Relaxed structures: Pa-3 MgTe2(100) on P42/mnm SnO2(100)

2 cells of MgTe2(100) on 6 of SnO2(100), with [01-1] along [010]; the film is strained by −3.5% and −4.6% in the plane and +3.2% along its normal. The learned potential PET-MAD placed the film on the substrate, for up to three pairs of terminations. DFT then relaxed up to 6 Å on each side of the interface, with the rest of the substrate held and the rest of the film rigid, and the same atoms of each slab alone.

The interface (28 Mg, 96 O, 48 Sn and 56 Te atoms), relaxed in r2SCAN+rVV10:
228
Lattice="0 9.5039 0 -9.6145 0 0 0 0 57.6" pbc="T T F"
O -6.41 1.725 6.938
O -3.206 1.725 6.938
O -0.001 1.725 6.938
O -6.41 6.477 6.938
O -3.206 6.477 6.938
O -0.001 6.477 6.938
Sn -8.013 2.321 7.972
Sn -4.808 2.321 7.972
Sn -1.603 2.321 7.972
Sn -8.013 7.073 7.972
Sn -4.808 7.073 7.972
Sn -1.603 7.073 7.972
O -6.41 3.425 8.831
O -3.205 3.425 8.831
O 0 3.425 8.831
O -6.41 8.177 8.831
O -3.205 8.177 8.831
O 0 8.177 8.831
O -8.013 0.973 9.489
O -4.809 0.973 9.489
O -1.604 0.973 9.489
O -8.013 5.725 9.489
O -4.809 5.725 9.489
O -1.604 5.725 9.489
Sn -6.411 0.005 10.374
Sn -3.206 0.005 10.374
Sn -0.001 0.005 10.374
Sn -6.411 4.757 10.374
Sn -3.206 4.757 10.374
Sn -0.001 4.757 10.374
O -8.013 3.822 11.281
O -4.809 3.822 11.281
O -1.604 3.822 11.281
O -8.013 8.574 11.281
O -4.809 8.574 11.281
O -1.604 8.574 11.281
O -6.41 1.451 11.833
O -3.205 1.451 11.833
O 0 1.451 11.833
O -6.41 6.203 11.833
O -3.205 6.203 11.833
O 0 6.203 11.833
Sn -8.012 2.376 12.746
Sn -4.807 2.376 12.746
Sn -1.602 2.376 12.746
Sn -8.012 7.128 12.746
Sn -4.807 7.128 12.746
Sn -1.602 7.128 12.746
O -6.41 3.3 13.669
O -3.205 3.3 13.669
O 0 3.3 13.669
O -6.41 8.052 13.669
O -3.205 8.052 13.669
O 0 8.052 13.669
O -8.012 0.923 14.198
O -4.807 0.923 14.198
O -1.602 0.923 14.198
O -8.012 5.676 14.198
O -4.807 5.676 14.198
O -1.602 5.676 14.198
Sn -6.41 0 15.122
Sn -3.205 0 15.122
Sn 0 0 15.122
Sn -6.41 4.752 15.122
Sn -3.205 4.752 15.122
Sn 0 4.752 15.122
O -8.012 3.828 16.045
O -4.807 3.828 16.045
O -1.602 3.828 16.045
O -8.012 8.58 16.045
O -4.807 8.58 16.045
O -1.602 8.58 16.045
O -6.41 1.452 16.574
O -3.205 1.452 16.574
O 0 1.452 16.574
O -6.41 6.204 16.574
O -3.205 6.204 16.574
O 0 6.204 16.574
Sn -8.012 2.376 17.498
Sn -4.807 2.376 17.498
Sn -1.602 2.376 17.498
Sn -8.012 7.128 17.498
Sn -4.807 7.128 17.498
Sn -1.602 7.128 17.498
O -6.41 3.3 18.421
O -3.205 3.3 18.421
O 0 3.3 18.421
O -6.41 8.052 18.421
O -3.205 8.052 18.421
O 0 8.052 18.421
O -8.012 0.923 18.95
O -4.807 0.923 18.95
O -1.602 0.923 18.95
O -8.012 5.676 18.95
O -4.807 5.676 18.95
O -1.602 5.676 18.95
Sn -6.41 0 19.874
Sn -3.205 0 19.874
Sn 0 0 19.874
Sn -6.41 4.752 19.874
Sn -3.205 4.752 19.874
Sn 0 4.752 19.874
O -8.025 3.803 20.778
O -4.808 3.826 20.757
O -1.596 3.846 20.794
O -8.02 8.595 20.82
O -4.808 8.566 20.764
O -1.586 8.554 20.785
O -6.419 1.433 21.323
O -0.02 1.458 21.344
O -3.209 6.157 21.34
O -3.174 1.438 21.355
O -9.576 6.203 21.365
O -6.447 6.19 21.359
Sn -4.811 2.399 22.184
Sn -4.827 7.12 22.208
Sn -1.574 7.072 22.238
Sn -8.04 2.335 22.26
Sn -1.588 2.451 22.274
Sn -8.006 7.194 22.323
O -6.449 3.334 23.031
O -3.178 8.059 22.997
O -3.236 3.365 23.119
O -9.597 3.369 23.207
O -6.361 8.139 23.153
O -0.024 8.081 23.261
O -4.771 1.013 23.655
O -7.966 0.978 23.84
O -1.507 1.053 23.757
O -1.665 5.709 23.799
O -8.066 5.784 23.817
O -4.876 5.796 23.763
Sn -3.135 0.016 24.31
Sn -6.497 4.699 24.483
Sn -6.269 0.008 24.724
Sn -3.311 4.722 24.672
Sn -0.093 4.716 24.785
Sn -9.552 9.462 24.794
O -4.996 3.777 25.376
O -4.524 8.667 25.492
O -1.748 3.7 25.599
O -7.998 3.934 25.637
O -7.758 8.493 25.617
O -1.781 8.758 25.59
Te -5.353 1.915 26.938
Mg -3.226 8.507 27.042
Te -0.443 6.533 27.051
Te -9.127 1.033 27.389
Te -3.678 5.83 27.422
Mg -2.307 3.287 27.468
Mg -7.66 3.46 27.524
Mg -7.634 8.047 27.575
Te -6.285 5.673 28.456
Te -1.882 0.855 28.757
Te -5.393 9.338 28.799
Te -0.221 4.548 28.933
Te -8.82 8.063 30.644
Te -7.787 2.248 30.713
Te -4.019 3.336 30.66
Te -2.97 7.004 30.727
Mg -0.55 0.925 31.594
Mg -5.358 0.987 31.562
Mg -5.355 5.695 31.551
Mg -0.579 5.765 31.634
Te -1.884 3.343 32.398
Te -7.767 4.424 32.396
Te -6.691 8.095 32.398
Te -2.96 9.175 32.396
Te -9.095 0.965 34.339
Te -5.364 2.049 34.341
Te -4.288 5.717 34.339
Te -0.556 6.801 34.341
Mg -7.772 3.342 35.188
Mg -2.963 3.341 35.183
Mg -7.77 8.093 35.183
Mg -2.965 8.094 35.188
Te -1.645 0.963 36.039
Te -0.563 4.633 36.026
Te -6.452 5.715 36.039
Te -5.37 9.385 36.026
Te -7.774 2.256 37.979
Te -4.047 3.336 37.968
Te -2.967 7.008 37.979
Te -8.855 8.088 37.968
Mg -5.365 0.962 38.819
Mg -0.56 0.963 38.822
Mg -5.367 5.715 38.822
Mg -0.558 5.714 38.819
Te -1.884 3.343 39.668
Te -7.767 4.424 39.666
Te -6.691 8.095 39.668
Te -2.96 9.175 39.666
Te -9.095 0.965 41.609
Te -5.364 2.049 41.612
Te -4.288 5.717 41.609
Te -0.556 6.801 41.612
Mg -7.772 3.342 42.459
Mg -2.963 3.341 42.453
Mg -7.77 8.093 42.453
Mg -2.965 8.094 42.459
Te -1.645 0.963 43.309
Te -0.563 4.633 43.296
Te -6.452 5.715 43.309
Te -5.37 9.385 43.296
Te -7.774 2.256 45.249
Te -4.047 3.336 45.238
Te -2.967 7.008 45.249
Te -8.855 8.088 45.238
Mg -0.509 0.947 46.15
Mg -5.387 1.014 46.141
Mg -5.317 5.699 46.15
Mg -0.58 5.766 46.141
Te -1.849 3.34 46.871
Te -7.774 4.466 46.859
Te -6.656 8.092 46.871
Te -2.967 9.218 46.859
Te -9.13 0.919 48.983
Te -5.409 2.009 48.968
Te -4.323 5.671 48.983
Te -0.602 6.761 48.968
Mg -2.868 3.219 49.514
Mg -7.886 3.444 49.5
Mg -7.676 7.971 49.514
Mg -3.079 8.196 49.5
Te -1.705 0.871 50.676
Te -0.649 4.572 50.65
Te -6.512 5.623 50.676
Te -5.456 9.324 50.65

The strained slab of Pa-3 MgTe2(100) alone (28 Mg and 56 Te atoms), relaxed in r2SCAN+rVV10:
84
Lattice="0 9.5039 0 -9.6145 0 0 0 0 38.4" pbc="T T F"
Te -9.063 1.097 7.31
Te -5.265 2.101 7.326
Te -4.256 5.849 7.31
Te -0.458 6.853 7.326
Mg -7.633 3.244 8.488
Mg -3.077 3.506 8.473
Mg -2.827 7.996 8.488
Mg -7.885 8.257 8.472
Te -1.619 1.026 9.018
Te -0.525 4.683 9.027
Te -6.426 5.778 9.017
Te -5.333 9.435 9.027
Te -4.088 3.367 11.133
Te -8.895 8.119 11.133
Te -7.775 2.241 11.151
Te -2.968 6.993 11.152
Mg -5.352 0.937 11.868
Mg -0.621 1.008 11.864
Mg -0.545 5.689 11.868
Mg -5.428 5.76 11.864
Te -1.891 3.368 12.775
Te -7.774 4.449 12.773
Te -6.698 8.12 12.775
Te -2.967 9.201 12.773
Te -9.103 0.991 14.716
Te -5.371 2.075 14.719
Te -4.296 5.743 14.716
Te -0.564 6.827 14.719
Mg -7.779 3.367 15.566
Mg -2.97 3.366 15.56
Mg -7.778 8.118 15.56
Mg -2.972 8.119 15.566
Te -1.652 0.988 16.416
Te -0.571 4.659 16.403
Te -6.46 5.74 16.416
Te -5.378 9.41 16.403
Te -4.055 3.362 18.345
Te -8.862 8.114 18.345
Te -7.782 2.281 18.356
Te -2.974 7.033 18.356
Mg -5.372 0.987 19.196
Mg -0.568 0.989 19.2
Mg -5.375 5.741 19.2
Mg -0.565 5.739 19.196
Te -1.891 3.368 20.045
Te -7.774 4.449 20.043
Te -6.698 8.12 20.045
Te -2.967 9.201 20.043
Te -9.103 0.991 21.986
Te -5.371 2.075 21.989
Te -4.296 5.743 21.986
Te -0.564 6.827 21.989
Mg -7.779 3.367 22.836
Mg -2.97 3.366 22.831
Mg -7.778 8.118 22.831
Mg -2.972 8.119 22.836
Te -1.652 0.988 23.686
Te -0.571 4.659 23.673
Te -6.46 5.74 23.686
Te -5.378 9.41 23.673
Te -7.782 2.281 25.627
Te -4.055 3.362 25.615
Te -2.974 7.033 25.627
Te -8.862 8.114 25.615
Mg -5.395 1.04 26.518
Mg -0.517 0.973 26.527
Mg -5.324 5.725 26.527
Mg -0.587 5.792 26.518
Te -1.857 3.366 27.248
Te -7.782 4.491 27.237
Te -6.664 8.118 27.248
Te -2.975 9.243 27.237
Te -5.417 2.034 29.346
Te -0.609 6.786 29.346
Te -9.138 0.945 29.36
Te -4.331 5.696 29.36
Mg -2.876 3.244 29.891
Mg -7.894 3.469 29.877
Mg -7.683 7.996 29.891
Mg -3.087 8.221 29.877
Te -0.656 4.597 31.027
Te -5.463 9.349 31.027
Te -1.712 0.897 31.053
Te -6.519 5.649 31.053
